Relaxed structures: Sc3Co2In4

In Sc3Co2In4, one Co atom in 6 (6-fold site) was replaced by Mn, Fe or Rh. All runs used one cell of 27 atoms, in which the atoms and the lattice relaxed.

Sc3Co2In4 (P-6), spin-polarized, relaxed in rVV10 (our DFT code):
{"group": "P-6", "cell": {"a": 7.781, "c": 3.366}, "sites": [["Co", "1a", 0, 0, 0], ["Co", "1d", "1/3", "2/3", 0.5], ["In", "1f", "2/3", "1/3", 0.5], ["In", "3k", 0.264, 0.0017, 0.5], ["Sc", "3j", 0.0484, 0.6286, 0]]}

Sc3Co2In4 (P-6), spin-polarized, relaxed in r2SCAN+rVV10 (our DFT code):
{"group": "P-6", "cell": {"a": 7.67, "c": 3.335}, "sites": [["Co", "1a", 0, 0, 0], ["Co", "1d", "1/3", "2/3", 0.5], ["In", "1f", "2/3", "1/3", 0.5], ["In", "3k", 0.263, 0.2621, 0.5], ["Sc", "3j", 0.0435, 0.4155, 0]]}

Mn substituting for Co (6-fold site) in Sc3Co2In4 (P-6), 1 in 6, spin-polarized, relaxed in r2SCAN (our DFT code):
{"group": "P-6", "cell": {"a": 7.771, "c": 10.039}, "sites": [["Co", "1d", "1/3", "2/3", 0.5], ["Co", "2g", 0, 0, 0.3252], ["Co", "2h", "1/3", "2/3", 0.1695], ["In", "1f", "2/3", "1/3", 0.5], ["In", "2i", "2/3", "1/3", 0.1658], ["In", "3k", 0.2607, 0.0026, 0.5], ["In", "6l", 0.0013, 0.2751, 0.1728], ["Mn", "1a", 0, 0, 0], ["Sc", "3j", 0.0509, 0.6244, 0], ["Sc", "6l", 0.0438, 0.631, 0.335]]}

Mn substituting for Co (6-fold site) in Sc3Co2In4 (P-6), 1 in 6, spin-polarized, relaxed in PBEsol (VASP):
{"group": "P-6", "cell": {"a": 7.661, "c": 9.961}, "sites": [["Co", "1d", "1/3", "2/3", 0.5], ["Co", "2g", 0, 0, 0.3363], ["Co", "2h", "1/3", "2/3", 0.1718], ["In", "1f", "2/3", "1/3", 0.5], ["In", "2i", "2/3", "1/3", 0.1639], ["In", "3k", 0.2652, 0.0017, 0.5], ["In", "6l", 0.2684, 0.0011, 0.1728], ["Mn", "1a", 0, 0, 0], ["Sc", "3j", 0.054, 0.6255, 0], ["Sc", "6l", 0.0453, 0.6306, 0.3349]]}

Mn substituting for Co (6-fold site) in Sc3Co2In4 (P-6), 1 in 6, spin-polarized, relaxed in rVV10 (our DFT code):
{"group": "P-6", "cell": {"a": 7.813, "c": 10.121}, "sites": [["Co", "1d", "1/3", "2/3", 0.5], ["Co", "2g", 0, 0, 0.3353], ["Co", "2h", "1/3", "2/3", 0.1709], ["In", "1f", "2/3", "1/3", 0.5], ["In", "2i", "2/3", "1/3", 0.1644], ["In", "3k", 0.2651, 0.0017, 0.5], ["In", "6l", 0.2689, 0.0009, 0.172], ["Mn", "1a", 0, 0, 0], ["Sc", "3j", 0.0537, 0.6267, 0], ["Sc", "6l", 0.0462, 0.6312, 0.3347]]}

Mn substituting for Co (6-fold site) in Sc3Co2In4 (P-6), 1 in 6, spin-polarized, relaxed in r2SCAN+rVV10 (our DFT code):
{"group": "P-6", "cell": {"a": 7.74, "c": 9.986}, "sites": [["Co", "1d", "1/3", "2/3", 0.5], ["Co", "2g", 0, 0, 0.3252], ["Co", "2h", "1/3", "2/3", 0.1694], ["In", "1f", "2/3", "1/3", 0.5], ["In", "2i", "2/3", "1/3", 0.1658], ["In", "3k", 0.2611, 0.0027, 0.5], ["In", "6l", 0.001, 0.2751, 0.1726], ["Mn", "1a", 0, 0, 0], ["Sc", "3j", 0.0502, 0.6248, 0], ["Sc", "6l", 0.0433, 0.631, 0.3349]]}

Fe substituting for Co (6-fold site) in Sc3Co2In4 (P-6), 1 in 6, spin-polarized, relaxed in r2SCAN (our DFT code):
{"group": "P-6", "cell": {"a": 7.696, "c": 10.159}, "sites": [["Co", "1d", "1/3", "2/3", 0.5], ["Co", "2g", 0, 0, 0.3379], ["Co", "2h", "1/3", "2/3", 0.1694], ["Fe", "1a", 0, 0, 0], ["In", "1f", "2/3", "1/3", 0.5], ["In", "2i", "2/3", "1/3", 0.1652], ["In", "3k", 0.0005, 0.2637, 0.5], ["In", "6l", 0.0012, 0.2633, 0.1718], ["Sc", "3j", 0.0498, 0.6211, 0], ["Sc", "6l", 0.0433, 0.6272, 0.3347]]}

Fe substituting for Co (6-fold site) in Sc3Co2In4 (P-6), 1 in 6, spin-polarized, relaxed in PBEsol (VASP):
{"group": "P-6", "cell": {"a": 7.64, "c": 9.945}, "sites": [["Co", "1d", "1/3", "2/3", 0.5], ["Co", "2g", 0, 0, 0.3378], ["Co", "2h", "1/3", "2/3", 0.169], ["Fe", "1a", 0, 0, 0], ["In", "1f", "2/3", "1/3", 0.5], ["In", "2i", "2/3", "1/3", 0.1654], ["In", "3k", 0.2659, 0.0015, 0.5], ["In", "6l", 0.2645, 0.002, 0.1695], ["Sc", "3j", 0.0506, 0.6275, 0], ["Sc", "6l", 0.0463, 0.6295, 0.3338]]}

Fe substituting for Co (6-fold site) in Sc3Co2In4 (P-6), 1 in 6, spin-polarized, relaxed in rVV10 (our DFT code):
{"group": "P-6", "cell": {"a": 7.786, "c": 10.129}, "sites": [["Co", "1d", "1/3", "2/3", 0.5], ["Co", "2g", 0, 0, 0.3381], ["Co", "2h", "1/3", "2/3", 0.1689], ["Fe", "1a", 0, 0, 0], ["In", "1f", "2/3", "1/3", 0.5], ["In", "2i", "2/3", "1/3", 0.1654], ["In", "3k", 0.2662, 0.001, 0.5], ["In", "6l", 0.2644, 0.0016, 0.1694], ["Sc", "3j", 0.0513, 0.6278, 0], ["Sc", "6l", 0.0469, 0.6299, 0.3338]]}

Fe substituting for Co (6-fold site) in Sc3Co2In4 (P-6), 1 in 6, spin-polarized, relaxed in r2SCAN+rVV10 (our DFT code):
{"group": "P-6", "cell": {"a": 7.667, "c": 10.101}, "sites": [["Co", "1d", "1/3", "2/3", 0.5], ["Co", "2g", 0, 0, 0.3379], ["Co", "2h", "1/3", "2/3", 0.1694], ["Fe", "1a", 0, 0, 0], ["In", "1f", "2/3", "1/3", 0.5], ["In", "2i", "2/3", "1/3", 0.1651], ["In", "3k", 0.0002, 0.264, 0.5], ["In", "6l", 0.0008, 0.2635, 0.1717], ["Sc", "3j", 0.0491, 0.6216, 0], ["Sc", "6l", 0.0428, 0.6275, 0.3347]]}

Rh substituting for Co (6-fold site) in Sc3Co2In4 (P-6), 1 in 6, spin-polarized, relaxed in r2SCAN (our DFT code):
{"group": "P-6", "cell": {"a": 7.723, "c": 10.099}, "sites": [["Co", "1d", "1/3", "2/3", 0.5], ["Co", "2g", 0, 0, 0.3294], ["Co", "2h", "1/3", "2/3", 0.1666], ["In", "1f", "2/3", "1/3", 0.5], ["In", "2i", "2/3", "1/3", 0.1675], ["In", "3k", 0.2614, 0.0014, 0.5], ["In", "6l", 0.0009, 0.2688, 0.1707], ["Rh", "1a", 0, 0, 0], ["Sc", "3j", 0.0449, 0.6288, 0], ["Sc", "6l", 0.0445, 0.6278, 0.3345]]}

Rh substituting for Co (6-fold site) in Sc3Co2In4 (P-6), 1 in 6, spin-polarized, relaxed in PBEsol (VASP):
{"group": "P-6", "cell": {"a": 7.657, "c": 9.955}, "sites": [["Co", "1d", "1/3", "2/3", 0.5], ["Co", "2g", 0, 0, 0.3303], ["Co", "2h", "1/3", "2/3", 0.1676], ["In", "1f", "2/3", "1/3", 0.5], ["In", "2i", "2/3", "1/3", 0.1663], ["In", "3k", 0.2625, 0.0028, 0.5], ["In", "6l", 0.2693, 0.0005, 0.1713], ["Rh", "1a", 0, 0, 0], ["Sc", "3j", 0.0488, 0.6291, 0], ["Sc", "6l", 0.0474, 0.6286, 0.3347]]}

Rh substituting for Co (6-fold site) in Sc3Co2In4 (P-6), 1 in 6, spin-polarized, relaxed in rVV10 (our DFT code):
{"group": "P-6", "cell": {"a": 7.805, "c": 10.139}, "sites": [["Co", "1d", "1/3", "2/3", 0.5], ["Co", "2g", 0, 0, 0.3303], ["Co", "2h", "1/3", "2/3", 0.1675], ["In", "1f", "2/3", "1/3", 0.5], ["In", "2i", "2/3", "1/3", 0.1662], ["In", "3k", 0.2628, 0.0024, 0.5], ["In", "6l", 0.2694, 0, 0.1714], ["Rh", "1a", 0, 0, 0], ["Sc", "3j", 0.0499, 0.6293, 0], ["Sc", "6l", 0.0482, 0.6291, 0.3347]]}

Rh substituting for Co (6-fold site) in Sc3Co2In4 (P-6), 1 in 6, spin-polarized, relaxed in r2SCAN+rVV10 (our DFT code):
{"group": "P-6", "cell": {"a": 7.695, "c": 10.04}, "sites": [["Co", "1d", "1/3", "2/3", 0.5], ["Co", "2g", 0, 0, 0.3296], ["Co", "2h", "1/3", "2/3", 0.1668], ["In", "1f", "2/3", "1/3", 0.5], ["In", "2i", "2/3", "1/3", 0.1674], ["In", "3k", 0.2621, 0.0015, 0.5], ["In", "6l", 0.0007, 0.2693, 0.1708], ["Rh", "1a", 0, 0, 0], ["Sc", "3j", 0.0442, 0.629, 0], ["Sc", "6l", 0.0436, 0.6282, 0.3344]]}
